Relaxed surfaces of PaCBr (P4/nmm)

Miller indices refer to the conventional cell with roughly a = 4.0 Å, c = 7.9 Å. A slab's termination, or an adsorbate's site, needn't be the most stable one. Unless it was free, the lattice is the bulk crystal's, which may come from another functional.

A (001) slab (4 Br, 4 C and 4 Pa atoms), relaxed in r2SCAN+rVV10:
12
Lattice="3.9453 0 0 0 3.9453 0 0 0 29.3425" pbc="T T F"
Br 2.959 2.959 7.791
Pa 0.986 0.986 9.528
C 2.959 0.986 10.674
C 0.986 2.959 10.674
Pa 2.959 2.959 11.823
Br 0.986 0.986 13.508
Br 2.959 2.959 15.835
Pa 0.986 0.986 17.519
C 2.959 0.986 18.668
C 0.986 2.959 18.668
Pa 2.959 2.959 19.814
Br 0.986 0.986 21.551

A (001) slab (6 Br, 6 C and 6 Pa atoms), relaxed in r2SCAN+rVV10 with the first 6 atoms held:
18
Lattice="3.9453 0 0 0 3.9453 0 0 0 37.4855" pbc="T T F"
Br 2.959 2.959 15.893
Pa 0.986 0.986 17.595
C 2.959 0.986 18.743
C 0.986 2.959 18.743
Pa 2.959 2.959 19.891
Br 0.986 0.986 21.592
Br 2.959 2.959 7.845
Pa 0.986 0.986 9.584
C 2.959 0.986 10.731
C 0.986 2.959 10.731
Pa 2.959 2.959 11.881
Br 0.986 0.986 13.564
Br 2.959 2.959 23.922
Pa 0.986 0.986 25.605
C 2.959 0.986 26.754
C 0.986 2.959 26.754
Pa 2.959 2.959 27.902
Br 0.986 0.986 29.641
